Relaxed structures from a DFT study of the aqueous oxidation of the Si-C bond of Si(OH)3-CH3 (a cluster model of a low-k organosilicate) by peracetic acid; 3 further explicit waters, multistep oxidation

They can include metastable forms and fragments. Learned potentials proposed many of the starting structures.

The reactants' complex (3 C, 16 H, 9 O and 1 Si atoms, singlet), relaxed in B3LYP-D4 in a continuum of water:
29
pbc="F F F"
O -0.319 -1.997 -1.655
Si -0.011 -0.481 -2.205
O -1.102 0.58 -1.53
O 1.493 0.042 -1.768
C -0.13 -0.479 -4.041
O -0.076 2.822 -0.601
O -0.364 2.599 0.781
C 0.485 1.747 1.386
C 0.129 1.568 2.828
O 1.4 1.188 0.807
O -2.281 -0.295 0.699
O -0.379 -2.241 1.061
O 2.071 -1.348 1.803
H -0.321 -2.158 -0.678
H -1.599 0.273 -0.717
H 1.554 0.502 -0.905
H -0.023 0.545 -4.434
H 0.665 -1.1 -4.484
H -1.102 -0.877 -4.371
H 2.231 -1.314 2.759
H 1.045 1.653 3.429
H -0.622 2.295 3.159
H -0.268 0.547 2.948
H -2.238 0.385 1.388
H -1.633 -0.987 0.974
H -0.583 -3.098 1.463
H -0.5 2.014 -1.036
H 0.512 -1.973 1.41
H 1.968 -0.411 1.53

The products' complex (3 C, 16 H, 9 O and 1 Si atoms, singlet), relaxed in B3LYP-D4 in a continuum of water:
29
pbc="F F F"
O -1.856 -1.558 -2.952
Si -0.763 -0.723 -2.071
O -0.54 0.646 -2.918
O 0.577 -1.609 -1.836
C -2.493 0.435 -0.289
O -1.345 -0.385 -0.557
O 1.13 0.026 1.855
C 0.557 -0.99 2.256
C 0.963 -1.732 3.493
O -0.462 -1.53 1.62
O 1.324 2.173 -1.715
O 2.498 -0.148 -0.672
O 0.258 2.444 0.751
H -2.197 -2.397 -2.608
H 0.133 1.285 -2.563
H 1.348 -1.144 -1.402
H -2.607 0.508 0.801
H -3.399 -0.017 -0.721
H -2.351 1.443 -0.708
H -0.713 -1.034 0.778
H 1.737 -1.18 4.038
H 1.348 -2.722 3.201
H 0.085 -1.898 4.135
H 1.685 2.996 -2.077
H 0.923 2.4 -0.834
H 2.287 0.718 -1.087
H 2.134 -0.069 0.231
H 0.452 1.554 1.117
H -0.709 2.506 0.734

An intermediate (3 C, 16 H, 9 O and 1 Si atoms, singlet), relaxed in B3LYP-D4 in a continuum of water:
29
pbc="F F F"
O 0.326 0.605 1.089
Si -1.266 0.288 0.576
O -1.475 -0.201 -1.039
O -1.417 1.979 0.123
C -2.684 0.279 1.804
O -1.03 -1.546 1.077
O -0.114 -2.302 0.246
C 1.124 -2.419 0.741
C 1.963 -3.34 -0.093
O 1.504 -1.838 1.746
O 0.424 3.684 -0.722
O 0.71 0.336 -2.627
O 1.86 1.586 -0.7
H 0.749 -0.153 1.54
H -1.574 -1.158 -1.153
H -2.249 2.18 -0.328
H -3.612 0.552 1.273
H -2.506 1.058 2.562
H -2.852 -0.678 2.317
H 1.11 -0.516 -2.864
H 1.463 -3.618 -1.029
H 2.164 -4.247 0.499
H 2.924 -2.849 -0.302
H -0.324 3.117 -0.364
H 0.626 4.33 -0.028
H 1.326 1.16 0.075
H -0.118 0.111 -2.132
H 1.429 2.521 -0.759
H 1.52 1.082 -1.528

An intermediate (3 C, 16 H, 9 O and 1 Si atoms, singlet), relaxed in B3LYP-D4 in a continuum of water:
29
pbc="F F F"
O 1.859 -0.355 -0.257
Si 0.525 -0.6 0.717
O -0.879 0.22 0.288
O 1.107 0.979 1.613
C 0.573 -1.529 2.334
O 0.022 -2.154 -0.118
O 0.047 -2.096 -1.563
C -1.153 -1.863 -2.125
C -1.082 -1.992 -3.616
O -2.151 -1.588 -1.483
O -0.552 1.942 3.449
O -0.681 2.475 -1.26
O 1.604 3.064 0.085
H 1.967 -0.997 -0.973
H -1.532 -0.354 -0.155
H 0.485 1.325 2.317
H 0.117 -2.527 2.271
H 0.05 -0.956 3.116
H 1.62 -1.648 2.657
H 2.392 2.947 -0.469
H -0.047 -2.041 -3.977
H -1.611 -1.143 -4.072
H -1.609 -2.917 -3.9
H -1.471 1.733 3.215
H -0.423 1.535 4.321
H -0.57 2.187 -2.179
H -0.795 1.642 -0.741
H 1.354 1.766 1.032
H 0.832 2.946 -0.526

A reactant or product on its own (1 C, 6 H, 4 O and 1 Si atoms, singlet), relaxed in B3LYP-D4 in a continuum of water:
12
pbc="F F F"
C 0.261 1.029 1.605
O 0.494 -0.17 0.859
Si -0.06 -0.488 -0.638
O -1.689 -0.574 -0.744
O 0.528 -1.945 -1.089
O 0.415 0.753 -1.59
H 0.673 1.904 1.078
H -0.818 1.183 1.771
H 0.762 0.927 2.577
H -2.152 -1.304 -0.304
H 1.48 -2.113 -1.018
H 0.107 0.798 -2.508
